Relaxed surfaces of SrCu4Al2 (I4/mcm)

Miller indices refer to the conventional cell with roughly a = 7.8 Å, c = 7.7 Å. A slab's termination, or an adsorbate's site, needn't be the most stable one. Unless it was free, the lattice is the bulk crystal's, which may come from another functional.

A (310) slab (16 Al, 32 Cu and 8 Sr atoms), relaxed in r2SCAN:
56
Lattice="7.54 0 0 -3.77 12.2987 0 0 0 23.8559" pbc="T T F"
Al 0 7.518 7.796
Cu 2.514 7.495 7.801
Cu 5.026 7.495 7.801
Sr 1.878 2.39 8.114
Sr 5.662 2.39 8.114
Al 3.77 5.391 8.332
Cu -1.24 5.435 8.374
Cu 1.24 5.435 8.374
Al 0 11.686 8.391
Al 3.77 9.501 8.549
Cu -1.241 9.534 8.614
Cu 1.241 9.534 8.614
Cu -2.526 11.637 8.571
Cu 2.526 11.637 8.571
Al 0 4.394 10.264
Cu 2.548 4.394 10.324
Cu 4.992 4.394 10.324
Cu 2.546 0.396 10.374
Cu 4.994 0.396 10.374
Al 0 0.491 10.381
Sr -1.915 7.383 10.648
Sr 1.915 7.383 10.648
Al 0 10.34 10.889
Cu -2.547 10.41 10.87
Cu 2.547 10.41 10.87
Al 3.77 2.379 11.319
Cu 1.248 2.46 11.35
Cu 6.292 2.46 11.35
Cu -1.248 4.919 12.506
Cu 1.248 4.919 12.506
Al 3.77 5 12.536
Cu -1.223 9.268 12.986
Cu 1.223 9.268 12.986
Al 3.77 9.338 12.967
Sr -1.855 12.295 13.208
Sr 1.855 12.295 13.208
Cu 2.548 2.985 13.532
Cu 4.992 2.985 13.532
Al 0 6.889 13.475
Cu 2.546 6.983 13.482
Cu 4.994 6.983 13.482
Al 0 2.985 13.592
Cu -2.529 10.144 15.242
Cu 2.529 10.144 15.242
Cu -1.244 8.041 15.285
Cu 1.244 8.041 15.285
Al 0 10.177 15.307
Cu 1.24 1.944 15.482
Cu 6.3 1.944 15.482
Al 3.77 1.988 15.524
Al 3.77 7.992 15.465
Sr 1.878 4.99 15.742
Sr 5.662 4.99 15.742
Cu -1.256 12.182 16.055
Cu 1.256 12.182 16.055
Al 3.77 12.16 16.059

A (310) slab with H2O added as an adsorbate (16 Al, 32 Cu, 2 H, 1 O and 8 Sr atoms), relaxed in r2SCAN with the first 28 atoms held:
59
Lattice="7.54 0 0 -3.77 12.2987 0 0 0 23.8559" pbc="T T F"
Al 0 7.518 6.546
Cu 2.514 7.495 6.551
Cu 5.026 7.495 6.551
Sr 1.878 2.39 6.864
Sr 5.662 2.39 6.864
Cu -1.24 5.435 7.124
Cu 1.24 5.435 7.124
Al 3.77 5.391 7.082
Al 0 11.686 7.141
Al 3.77 9.501 7.299
Cu -2.526 11.637 7.321
Cu 2.526 11.637 7.321
Cu -1.241 9.534 7.364
Cu 1.241 9.534 7.364
Al 0 4.394 9.014
Cu 2.546 0.396 9.124
Cu 4.994 0.396 9.124
Al 0 0.491 9.131
Cu 2.548 4.394 9.074
Cu 4.992 4.394 9.074
Sr -1.915 7.383 9.398
Sr 1.915 7.383 9.398
Al 0 10.34 9.639
Cu -2.547 10.41 9.62
Cu 2.547 10.41 9.62
Al 3.77 2.379 10.069
Cu 1.248 2.46 10.1
Cu 6.292 2.46 10.1
Cu -1.247 4.914 11.254
Cu 1.252 4.915 11.255
Al 3.771 4.992 11.276
Cu -1.221 9.271 11.742
Cu 1.222 9.276 11.743
Al 3.77 9.333 11.739
Sr 5.626 0.002 11.964
Sr -1.863 12.292 11.963
Al 0.002 6.874 12.206
Cu 2.55 6.971 12.235
Cu 4.995 6.964 12.239
Al 0 2.985 12.335
Cu 2.55 2.98 12.282
Cu 4.993 2.989 12.288
Cu -1.239 8.08 13.999
Cu 1.244 8.081 14
Cu -2.531 10.172 14.026
Cu 2.535 10.174 14.019
Al 0.001 10.201 14.116
Cu 6.302 1.949 14.235
Cu 1.239 1.951 14.232
Al 3.773 8 14.211
Al 3.771 2.012 14.283
Sr 1.866 4.984 14.533
Sr 5.704 4.984 14.544
Cu -1.253 12.212 14.839
Cu 1.257 12.21 14.842
Al 3.772 12.179 14.855
H 0.038 6.852 15.663
O 0.019 5.964 16.16
H 0.02 6.176 17.102

A (310) slab with NH3 added as an adsorbate (16 Al, 32 Cu, 3 H, 1 N and 8 Sr atoms), relaxed in r2SCAN with the first 28 atoms held:
60
Lattice="7.54 0 0 -3.77 12.2987 0 0 0 23.8559" pbc="T T F"
Al 0 7.518 6.546
Cu 2.514 7.495 6.551
Cu 5.026 7.495 6.551
Sr 1.878 2.39 6.864
Sr 5.662 2.39 6.864
Cu -1.24 5.435 7.124
Cu 1.24 5.435 7.124
Al 3.77 5.391 7.082
Al 0 11.686 7.141
Al 3.77 9.501 7.299
Cu -2.526 11.637 7.321
Cu 2.526 11.637 7.321
Cu -1.241 9.534 7.364
Cu 1.241 9.534 7.364
Al 0 4.394 9.014
Cu 2.546 0.396 9.124
Cu 4.994 0.396 9.124
Al 0 0.491 9.131
Cu 2.548 4.394 9.074
Cu 4.992 4.394 9.074
Sr -1.915 7.383 9.398
Sr 1.915 7.383 9.398
Al 0 10.34 9.639
Cu -2.547 10.41 9.62
Cu 2.547 10.41 9.62
Al 3.77 2.379 10.069
Cu 1.248 2.46 10.1
Cu 6.292 2.46 10.1
Cu -1.246 4.919 11.246
Cu 1.251 4.919 11.248
Al 3.771 4.99 11.28
Al 3.769 9.32 11.72
Cu -1.224 9.265 11.762
Cu 1.223 9.268 11.762
Sr 5.646 0.005 11.968
Sr -1.89 12.295 11.969
Al 0.001 6.873 12.222
Cu 2.552 6.981 12.233
Cu 4.992 6.979 12.234
Al 0 3.002 12.342
Cu 2.548 2.974 12.282
Cu 4.995 2.981 12.284
Cu -1.24 8.044 14.04
Cu 1.245 8.044 14.041
Cu -2.528 10.158 14.002
Cu 2.531 10.16 13.998
Al 0.001 10.182 14.073
Al 3.772 8.003 14.223
Cu 1.229 1.948 14.255
Cu 6.311 1.947 14.258
Al 3.771 2.025 14.288
Sr 1.887 4.982 14.475
Sr 5.67 4.983 14.476
Cu -1.232 12.209 14.77
Cu 1.237 12.206 14.775
Al 3.772 12.154 14.973
N 3.764 11.738 16.996
H 3.684 10.728 17.09
H -2.913 12.035 17.443
H 2.979 12.169 17.475

A (310) slab with NH3 added as an adsorbate (16 Al, 32 Cu, 3 H, 1 N and 8 Sr atoms), relaxed in r2SCAN with the first 28 atoms held:
60
Lattice="7.54 0 0 -3.77 12.2987 0 0 0 23.8559" pbc="T T F"
Al 0 7.518 6.546
Cu 2.514 7.495 6.551
Cu 5.026 7.495 6.551
Sr 1.878 2.39 6.864
Sr 5.662 2.39 6.864
Cu -1.24 5.435 7.124
Cu 1.24 5.435 7.124
Al 3.77 5.391 7.082
Al 0 11.686 7.141
Al 3.77 9.501 7.299
Cu -2.526 11.637 7.321
Cu 2.526 11.637 7.321
Cu -1.241 9.534 7.364
Cu 1.241 9.534 7.364
Al 0 4.394 9.014
Cu 2.546 0.396 9.124
Cu 4.994 0.396 9.124
Al 0 0.491 9.131
Cu 2.548 4.394 9.074
Cu 4.992 4.394 9.074
Sr -1.915 7.383 9.398
Sr 1.915 7.383 9.398
Al 0 10.34 9.639
Cu -2.547 10.41 9.62
Cu 2.547 10.41 9.62
Al 3.77 2.379 10.069
Cu 1.248 2.46 10.1
Cu 6.292 2.46 10.1
Cu -1.247 4.916 11.256
Cu 1.25 4.917 11.257
Al 3.77 4.991 11.28
Al 3.769 9.333 11.738
Cu -1.222 9.268 11.752
Cu 1.222 9.273 11.752
Sr -1.855 12.29 11.961
Sr 1.853 12.297 11.962
Al 0 6.88 12.213
Cu 2.55 6.976 12.232
Cu 4.992 6.973 12.233
Al 0 2.968 12.315
Cu 2.549 2.987 12.293
Cu 4.992 2.99 12.295
Cu -1.242 8.063 14.014
Cu 1.244 8.063 14.016
Cu -2.529 10.165 14.031
Cu 2.53 10.166 14.027
Al 0 10.195 14.11
Cu 1.244 1.925 14.211
Cu 6.293 1.924 14.216
Al 3.771 8 14.217
Al 3.77 2.037 14.316
Sr 1.822 5.005 14.519
Sr 5.739 5.005 14.517
Cu -1.252 12.207 14.848
Cu 1.252 12.206 14.851
Al 3.771 12.166 14.856
N 0.019 4.053 16.638
H -0.774 3.406 16.678
H 0.797 3.386 16.651
H 0.04 4.537 17.534

A (310) slab with NH3 added as an adsorbate (16 Al, 32 Cu, 3 H, 1 N and 8 Sr atoms), relaxed in r2SCAN with the first 28 atoms held:
60
Lattice="7.54 0 0 -3.77 12.2987 0 0 0 23.8559" pbc="T T F"
Al 0 7.518 6.546
Cu 2.514 7.495 6.551
Cu 5.026 7.495 6.551
Sr 1.878 2.39 6.864
Sr 5.662 2.39 6.864
Cu -1.24 5.435 7.124
Cu 1.24 5.435 7.124
Al 3.77 5.391 7.082
Al 0 11.686 7.141
Al 3.77 9.501 7.299
Cu -2.526 11.637 7.321
Cu 2.526 11.637 7.321
Cu -1.241 9.534 7.364
Cu 1.241 9.534 7.364
Al 0 4.394 9.014
Cu 2.546 0.396 9.124
Cu 4.994 0.396 9.124
Al 0 0.491 9.131
Cu 2.548 4.394 9.074
Cu 4.992 4.394 9.074
Sr -1.915 7.383 9.398
Sr 1.915 7.383 9.398
Al 0 10.34 9.639
Cu -2.547 10.41 9.62
Cu 2.547 10.41 9.62
Al 3.77 2.379 10.069
Cu 1.248 2.46 10.1
Cu 6.292 2.46 10.1
Cu 1.254 4.917 11.25
Cu -1.245 4.917 11.253
Al 3.773 4.992 11.277
Al 3.771 9.334 11.737
Cu -1.221 9.268 11.754
Cu 1.223 9.272 11.758
Sr 5.617 0.004 11.962
Sr -1.868 12.288 11.962
Al 0.001 6.875 12.216
Cu 2.554 6.989 12.221
Cu 4.996 6.966 12.239
Al 0.002 2.982 12.328
Cu 2.552 2.971 12.276
Cu 4.995 3 12.3
Cu -1.24 8.063 14.017
Cu 1.246 8.054 14.025
Cu -2.529 10.166 14.03
Cu 2.531 10.165 14.022
Al 0.002 10.193 14.104
Cu 1.241 1.948 14.234
Cu 6.298 1.928 14.214
Al 3.775 8.001 14.218
Al 3.77 2.022 14.298
Sr 1.896 5.003 14.454
Sr 5.742 5.006 14.569
Cu -1.252 12.207 14.841
Cu 1.253 12.204 14.844
Al 3.772 12.172 14.857
H -0.065 3.248 16.554
N -0.591 4.077 16.844
H 6.112 3.688 17.278
H -0.074 4.522 17.597

A (110) slab (8 Al, 16 Cu and 4 Sr atoms), relaxed in r2SCAN:
28
Lattice="6.6682 0 0 -2.4052 6.2193 0 0 0 26.4003" pbc="T T F"
Sr 1.066 1.555 7.78
Al -0.137 4.664 9.021
Cu 3.701 0.519 9.102
Cu 5.099 2.59 9.102
Cu 4.459 4.578 10.437
Cu 1.936 4.751 10.437
Cu 1.628 0.382 10.486
Al 5.775 0.609 10.454
Al 3.024 2.501 10.454
Cu 0.503 2.728 10.486
Cu 3.71 0.534 12.031
Cu 5.09 2.575 12.031
Al -0.137 4.664 12.05
Sr 1.066 1.555 13.198
Sr 3.197 4.664 13.203
Al 4.4 1.555 14.351
Cu -0.827 3.644 14.37
Cu 0.553 5.685 14.37
Cu 3.76 3.491 15.914
Al 1.238 3.718 15.946
Al -1.512 5.611 15.946
Cu 2.635 5.837 15.914
Cu 2.327 1.469 15.964
Cu -0.196 1.641 15.964
Cu -0.836 3.629 17.298
Cu 0.562 5.7 17.298
Al 4.4 1.555 17.379
Sr 3.197 4.664 18.621

A (110) slab with H2O added as an adsorbate (8 Al, 16 Cu, 2 H, 1 O and 4 Sr atoms), relaxed in r2SCAN with the first 15 atoms held:
31
Lattice="6.6682 0 0 -2.4052 6.2193 0 0 0 26.4003" pbc="T T F"
Sr 1.066 1.555 6.53
Al -0.137 4.664 7.771
Cu 3.701 0.519 7.852
Cu 5.099 2.59 7.852
Cu 1.628 0.382 9.236
Al 5.775 0.609 9.204
Al 3.024 2.501 9.204
Cu 0.503 2.728 9.236
Cu 4.459 4.578 9.187
Cu 1.936 4.751 9.187
Cu 3.71 0.534 10.781
Cu 5.09 2.575 10.781
Al -0.137 4.664 10.8
Sr 1.066 1.555 11.948
Sr 3.197 4.664 11.953
Al 4.403 1.548 13.097
Cu -0.831 3.649 13.107
Cu 0.549 5.682 13.112
Cu 2.337 1.467 14.717
Cu -0.193 1.641 14.706
Cu 3.756 3.484 14.669
Al 1.23 3.721 14.662
Al -1.529 5.613 14.724
Cu 2.647 5.816 14.68
Cu -0.843 3.627 16.045
Cu 0.559 5.7 16.045
Al 4.439 1.523 16.113
Sr 3.048 4.465 17.459
H 2.001 1.713 17.727
H 0.786 2.634 17.713
O 1.62 2.477 18.207

A (110) slab with NH3 added as an adsorbate (8 Al, 16 Cu, 3 H, 1 N and 4 Sr atoms), relaxed in r2SCAN with the first 15 atoms held:
32
Lattice="6.6682 0 0 -2.4052 6.2193 0 0 0 26.4003" pbc="T T F"
Sr 1.066 1.555 6.53
Al -0.137 4.664 7.771
Cu 3.701 0.519 7.852
Cu 5.099 2.59 7.852
Cu 1.628 0.382 9.236
Al 5.775 0.609 9.204
Al 3.024 2.501 9.204
Cu 0.503 2.728 9.236
Cu 4.459 4.578 9.187
Cu 1.936 4.751 9.187
Cu 3.71 0.534 10.781
Cu 5.09 2.575 10.781
Al -0.137 4.664 10.8
Sr 1.066 1.555 11.948
Sr 3.197 4.664 11.953
Al 4.401 1.552 13.097
Cu -0.828 3.649 13.112
Cu 0.549 5.682 13.114
Cu 2.337 1.468 14.718
Cu -0.197 1.644 14.706
Cu 3.758 3.486 14.675
Al 1.239 3.718 14.681
Al -1.527 5.614 14.714
Cu 2.639 5.827 14.672
Al 4.428 1.535 16.128
Cu -0.838 3.633 16.055
Cu 0.555 5.701 16.053
Sr 3.108 4.551 17.445
H 2.039 1.772 18.083
H 0.752 2.752 18.117
N 1.663 2.597 18.559
H 1.488 2.327 19.52

A (310) slab (12 Al, 24 Cu and 6 Sr atoms), relaxed in RPBE:
42
Lattice="7.679 0 0 -3.8395 12.5715 0 0 0 21.5127" pbc="T T F"
Al 0 7.531 7.891
Cu 2.565 7.513 7.856
Cu 5.114 7.513 7.856
Sr 1.924 2.438 8.152
Sr 5.755 2.438 8.152
Al 0 11.862 8.245
Cu -2.563 11.822 8.315
Cu 2.563 11.822 8.315
Cu -1.26 9.654 8.515
Cu 1.26 9.654 8.515
Al 3.839 5.384 8.598
Cu -1.26 5.451 8.628
Cu 1.26 5.451 8.628
Al 3.839 9.62 8.555
Al 0 0.295 10.245
Cu 2.579 0.246 10.314
Cu 5.1 0.246 10.314
Al 0 4.506 10.675
Cu 2.584 4.461 10.72
Cu 5.095 4.461 10.72
Sr -1.959 7.543 10.756
Sr 1.959 7.543 10.756
Cu -2.584 10.625 10.793
Al 0 10.579 10.837
Cu 2.584 10.625 10.793
Cu 1.26 2.269 11.198
Cu 6.419 2.269 11.198
Al 3.839 2.219 11.268
Cu -1.26 9.635 12.885
Cu 1.26 9.635 12.885
Al 3.839 9.702 12.915
Cu -1.26 5.432 12.998
Cu 1.26 5.432 12.998
Al 3.839 5.465 12.957
Cu 2.563 3.263 13.197
Cu 5.116 3.263 13.197
Al 0 3.224 13.268
Sr 1.916 0.076 13.361
Sr 5.763 0.076 13.361
Al 0 7.555 13.621
Cu 2.565 7.572 13.657
Cu 5.114 7.572 13.657

A (310) slab with C added as an adsorbate (12 Al, 1 C, 24 Cu and 6 Sr atoms), relaxed in RPBE with the first 22 atoms held:
43
Lattice="7.679 0 0 -3.8395 12.5715 0 0 0 21.5127" pbc="T T F"
Al 0 7.531 6.641
Cu 2.565 7.513 6.606
Cu 5.114 7.513 6.606
Sr 1.924 2.438 6.902
Sr 5.755 2.438 6.902
Al 0 11.862 6.995
Cu -2.563 11.822 7.065
Cu 2.563 11.822 7.065
Al 3.839 5.384 7.348
Al 3.839 9.62 7.305
Cu -1.26 9.654 7.265
Cu 1.26 9.654 7.265
Cu -1.26 5.451 7.378
Cu 1.26 5.451 7.378
Al 0 0.295 8.995
Cu 2.579 0.246 9.064
Cu 5.1 0.246 9.064
Al 0 4.506 9.425
Cu 2.584 4.461 9.47
Cu 5.095 4.461 9.47
Sr -1.959 7.543 9.506
Sr 1.959 7.543 9.506
Cu -2.583 10.626 9.562
Al -0.001 10.568 9.567
Cu 2.582 10.633 9.573
Cu 1.259 2.288 9.97
Cu 6.421 2.285 9.969
Al 3.839 2.171 10.115
Cu -1.266 9.624 11.62
Cu 1.261 9.627 11.617
Cu -1.26 5.45 11.738
Cu 1.257 5.452 11.737
Al 3.837 5.477 11.684
Al 3.836 9.699 11.662
Al -0.003 3.275 12.015
Cu 2.521 3.304 12.11
Cu 5.153 3.303 12.113
Sr 1.956 0.11 12.177
Sr 5.712 0.112 12.193
C 3.835 1.87 12.174
Al -0.001 7.566 12.387
Cu 2.567 7.581 12.428
Cu 5.106 7.581 12.426

A (110) slab (8 Al, 16 Cu and 4 Sr atoms), relaxed in RPBE:
28
Lattice="6.8081 0 0 -2.4775 6.3413 0 0 0 26.6443" pbc="T T F"
Sr 1.083 1.585 7.819
Cu 3.779 0.526 9.094
Cu 5.194 2.645 9.094
Al -0.156 4.756 9.052
Al 5.879 0.63 10.52
Al 3.094 2.54 10.52
Cu 4.529 4.674 10.483
Cu 1.967 4.838 10.483
Cu 1.656 0.391 10.554
Cu 0.51 2.78 10.554
Cu 3.781 0.544 12.139
Cu 5.192 2.627 12.139
Al -0.156 4.756 12.142
Sr 1.083 1.585 13.327
Sr 3.248 4.756 13.317
Al 4.487 1.585 14.502
Cu -0.862 3.715 14.505
Cu 0.55 5.797 14.505
Cu 3.821 3.562 16.091
Al 1.236 3.801 16.124
Al -1.549 5.711 16.124
Cu 2.675 5.95 16.091
Cu 2.364 1.503 16.162
Cu -0.198 1.668 16.162
Al 4.487 1.585 17.592
Cu -0.864 3.697 17.55
Cu 0.552 5.815 17.55
Sr 3.248 4.756 18.826

A (110) slab with C added as an adsorbate (8 Al, 1 C, 16 Cu and 4 Sr atoms), relaxed in RPBE with the first 18 atoms held:
29
Lattice="6.8081 0 0 -2.4775 6.3413 0 0 0 26.6443" pbc="T T F"
Sr 1.083 1.585 6.569
Cu 3.779 0.526 7.844
Cu 5.194 2.645 7.844
Al -0.156 4.756 7.802
Cu 4.529 4.674 9.233
Cu 1.967 4.838 9.233
Cu 1.656 0.391 9.304
Al 5.879 0.63 9.27
Al 3.094 2.54 9.27
Cu 0.51 2.78 9.304
Cu 3.781 0.544 10.889
Cu 5.192 2.627 10.889
Al -0.156 4.756 10.892
Sr 1.083 1.585 12.077
Sr 3.248 4.756 12.067
Al 4.487 1.585 13.252
Cu -0.862 3.715 13.255
Cu 0.55 5.797 13.255
Cu 2.682 5.911 14.846
Cu 2.408 1.484 14.92
Cu -0.174 1.651 14.871
Cu 3.863 3.539 14.877
Al 1.264 3.798 14.889
Al -1.548 5.693 14.988
Al 4.555 1.534 16.29
Cu -0.719 3.497 16.501
Cu 0.655 5.83 16.475
C -1.091 5.309 16.96
Sr 3.379 4.852 17.705

A (110) slab with C added as an adsorbate (8 Al, 1 C, 16 Cu and 4 Sr atoms), relaxed in RPBE with the first 18 atoms held:
29
Lattice="6.8081 0 0 -2.4775 6.3413 0 0 0 26.6443" pbc="T T F"
Sr 1.083 1.585 6.569
Cu 3.779 0.526 7.844
Cu 5.194 2.645 7.844
Al -0.156 4.756 7.802
Cu 4.529 4.674 9.233
Cu 1.967 4.838 9.233
Cu 1.656 0.391 9.304
Al 5.879 0.63 9.27
Al 3.094 2.54 9.27
Cu 0.51 2.78 9.304
Cu 3.781 0.544 10.889
Cu 5.192 2.627 10.889
Al -0.156 4.756 10.892
Sr 1.083 1.585 12.077
Sr 3.248 4.756 12.067
Al 4.487 1.585 13.252
Cu -0.862 3.715 13.255
Cu 0.55 5.797 13.255
Al -1.586 5.622 14.704
Cu 2.376 1.591 14.918
Cu 3.76 3.628 14.879
Cu 2.583 5.997 14.865
Al 1.214 3.894 14.968
Cu -0.149 1.638 15.129
C 1.21 0.623 16.209
Al 4.4 1.695 16.35
Cu -0.895 3.694 16.316
Cu 0.429 5.931 16.426
Sr 3.865 5.603 17.618
